Relaxed crystal structures

Ba13LaAcSn13O42 (P1), relaxed in B3LYP:
{"group": "P1", "cell": {"a": 10.307, "b": 10.308, "c": 10.314, "alpha": 80.8, "beta": 80.23, "gamma": 99.73}, "sites": [["Ac", "1a", -0.0015, 0.0007, 0.0009], ["La", "1a", 0.5331, 0.3905, 0.1817], ["Sn", "1a", 0.2212, 0.3647, 0.0726], ["Sn", "1a", 0.4299, 0.712, 0.1427], ["Sn", "1a", 0.6356, 0.0747, 0.2205], ["Sn", "1a", 0.8542, 0.4273, 0.2864], ["Sn", "1a", 0.0731, 0.7801, 0.3642], ["Sn", "1a", 0.2868, 0.1443, 0.4284], ["Sn", "1a", 0.5002, 0.4996, 0.4997], ["Sn", "1a", 0.7141, 0.8565, 0.5715], ["Sn", "1a", 0.9269, 0.2203, 0.6353], ["Sn", "1a", 0.1437, 0.572, 0.7137], ["Sn", "1a", 0.3629, 0.9256, 0.7818], ["Sn", "1a", 0.57, 0.2875, 0.8589], ["Sn", "1a", 0.7782, 0.6352, 0.9279], ["Ba", "1a", 0.9626, 0.1041, 0.3294], ["Ba", "1a", 0.1792, 0.4659, 0.3921], ["Ba", "1a", 0.3932, 0.8211, 0.464], ["Ba", "1a", 0.6053, 0.179, 0.5392], ["Ba", "1a", 0.8198, 0.5365, 0.6069], ["Ba", "1a", 0.0367, 0.892, 0.6735], ["Ba", "1a", 0.2527, 0.2537, 0.7448], ["Ba", "1a", 0.4636, 0.6081, 0.8184], ["Ba", "1a", 0.6745, 0.9675, 0.8881], ["Ba", "1a", 0.8937, 0.3289, 0.9607], ["Ba", "1a", 0.1055, 0.673, 0.0377], ["Ba", "1a", 0.3259, 0.0319, 0.1097], ["Ba", "1a", 0.7462, 0.7443, 0.2563], ["O", "1a", 0.1481, 0.19, 0.0336], ["O", "1a", 0.2976, 0.5444, 0.1147], ["O", "1a", 0.551, 0.8856, 0.1726], ["O", "1a", 0.7103, 0.2672, 0.2621], ["O", "1a", 0.9751, 0.5947, 0.3245], ["O", "1a", 0.1671, 0.9719, 0.3979], ["O", "1a", 0.418, 0.318, 0.4494], ["O", "1a", 0.5917, 0.685, 0.5346], ["O", "1a", 0.8325, 0.0302, 0.6029], ["O", "1a", 0.0231, 0.4062, 0.6726], ["O", "1a", 0.2708, 0.7425, 0.736], ["O", "1a", 0.4524, 0.1125, 0.8309], ["O", "1a", 0.6993, 0.457, 0.8842], ["O", "1a", 0.8511, 0.8075, 0.9725], ["O", "1a", 0.8135, 0.0727, 0.118], ["O", "1a", 0.0248, 0.3733, 0.1821], ["O", "1a", 0.2618, 0.7598, 0.2546], ["O", "1a", 0.4531, 0.0866, 0.3238], ["O", "1a", 0.686, 0.4835, 0.394], ["O", "1a", 0.8862, 0.8053, 0.4738], ["O", "1a", 0.1157, 0.1999, 0.5216], ["O", "1a", 0.3133, 0.5179, 0.6019], ["O", "1a", 0.5438, 0.9101, 0.677], ["O", "1a", 0.7401, 0.2379, 0.7521], ["O", "1a", 0.9724, 0.6222, 0.8218], ["O", "1a", 0.1878, 0.9346, 0.8858], ["O", "1a", 0.4178, 0.3572, 0.9727], ["O", "1a", 0.5851, 0.6294, 0.0476], ["O", "1a", 0.0311, 0.8735, 0.2], ["O", "1a", 0.2836, 0.2685, 0.2454], ["O", "1a", 0.4629, 0.591, 0.3155], ["O", "1a", 0.6829, 0.968, 0.3949], ["O", "1a", 0.8795, 0.3115, 0.4639], ["O", "1a", 0.1145, 0.6861, 0.5365], ["O", "1a", 0.319, 0.0395, 0.6074], ["O", "1a", 0.5348, 0.3953, 0.6795], ["O", "1a", 0.7338, 0.7426, 0.7517], ["O", "1a", 0.9739, 0.1269, 0.7972], ["O", "1a", 0.1757, 0.4639, 0.8913], ["O", "1a", 0.4101, 0.8199, 0.9603], ["O", "1a", 0.5894, 0.1897, 0.0483], ["O", "1a", 0.8179, 0.5286, 0.1085]]}

Ba13LaAcSn13O42 (P1), relaxed in PBEsol:
{"group": "P1", "cell": {"a": 10.182, "b": 10.186, "c": 10.199, "alpha": 81, "beta": 80.13, "gamma": 99.81}, "sites": [["Ac", "1a", -0.0018, 0.0009, 0.0011], ["La", "1a", 0.5328, 0.3909, 0.1823], ["Sn", "1a", 0.221, 0.3649, 0.0726], ["Sn", "1a", 0.4306, 0.7127, 0.1425], ["Sn", "1a", 0.6355, 0.0747, 0.2204], ["Sn", "1a", 0.8543, 0.4269, 0.2859], ["Sn", "1a", 0.0735, 0.7802, 0.3644], ["Sn", "1a", 0.2863, 0.1443, 0.4287], ["Sn", "1a", 0.5001, 0.4996, 0.4999], ["Sn", "1a", 0.7144, 0.8566, 0.5714], ["Sn", "1a", 0.9268, 0.2203, 0.6352], ["Sn", "1a", 0.1438, 0.5721, 0.7142], ["Sn", "1a", 0.3631, 0.9258, 0.7822], ["Sn", "1a", 0.5694, 0.2872, 0.8591], ["Sn", "1a", 0.7782, 0.6352, 0.9278], ["Ba", "1a", 0.9626, 0.1037, 0.3289], ["Ba", "1a", 0.1794, 0.4662, 0.3919], ["Ba", "1a", 0.3933, 0.8211, 0.4643], ["Ba", "1a", 0.6051, 0.1791, 0.5392], ["Ba", "1a", 0.8198, 0.5365, 0.6064], ["Ba", "1a", 0.0366, 0.8923, 0.6744], ["Ba", "1a", 0.2516, 0.2529, 0.7455], ["Ba", "1a", 0.4641, 0.6083, 0.8184], ["Ba", "1a", 0.6754, 0.9678, 0.8882], ["Ba", "1a", 0.8942, 0.3287, 0.9598], ["Ba", "1a", 0.1047, 0.6738, 0.0382], ["Ba", "1a", 0.3253, 0.0318, 0.1097], ["Ba", "1a", 0.7472, 0.7447, 0.2563], ["O", "1a", 0.1519, 0.1886, 0.0295], ["O", "1a", 0.2941, 0.5464, 0.117], ["O", "1a", 0.5555, 0.8857, 0.1706], ["O", "1a", 0.7059, 0.2677, 0.2645], ["O", "1a", 0.979, 0.5945, 0.3218], ["O", "1a", 0.1627, 0.9722, 0.4001], ["O", "1a", 0.4215, 0.3178, 0.4459], ["O", "1a", 0.5884, 0.6859, 0.5366], ["O", "1a", 0.8369, 0.0295, 0.6012], ["O", "1a", 0.019, 0.4068, 0.6747], ["O", "1a", 0.2754, 0.742, 0.734], ["O", "1a", 0.4479, 0.1126, 0.8331], ["O", "1a", 0.7034, 0.4562, 0.8798], ["O", "1a", 0.8483, 0.809, 0.9758], ["O", "1a", 0.8171, 0.0772, 0.1179], ["O", "1a", 0.0234, 0.3694, 0.1809], ["O", "1a", 0.2641, 0.764, 0.2555], ["O", "1a", 0.4499, 0.0818, 0.3243], ["O", "1a", 0.6887, 0.487, 0.395], ["O", "1a", 0.8847, 0.8015, 0.4729], ["O", "1a", 0.117, 0.2036, 0.5228], ["O", "1a", 0.3107, 0.5142, 0.6016], ["O", "1a", 0.547, 0.9145, 0.6768], ["O", "1a", 0.738, 0.2336, 0.7515], ["O", "1a", 0.9745, 0.6263, 0.8232], ["O", "1a", 0.1842, 0.9307, 0.8862], ["O", "1a", 0.4202, 0.3613, 0.9745], ["O", "1a", 0.5835, 0.6265, 0.0466], ["O", "1a", 0.0309, 0.8743, 0.1987], ["O", "1a", 0.2831, 0.2684, 0.2451], ["O", "1a", 0.4631, 0.5903, 0.3149], ["O", "1a", 0.6844, 0.9685, 0.394], ["O", "1a", 0.8786, 0.311, 0.4631], ["O", "1a", 0.1152, 0.6862, 0.5374], ["O", "1a", 0.3179, 0.0394, 0.6085], ["O", "1a", 0.5342, 0.3947, 0.6796], ["O", "1a", 0.7341, 0.7433, 0.7524], ["O", "1a", 0.9741, 0.1263, 0.7986], ["O", "1a", 0.1753, 0.4634, 0.8918], ["O", "1a", 0.4111, 0.8211, 0.9598], ["O", "1a", 0.5887, 0.19, 0.049], ["O", "1a", 0.8169, 0.5281, 0.1081]]}
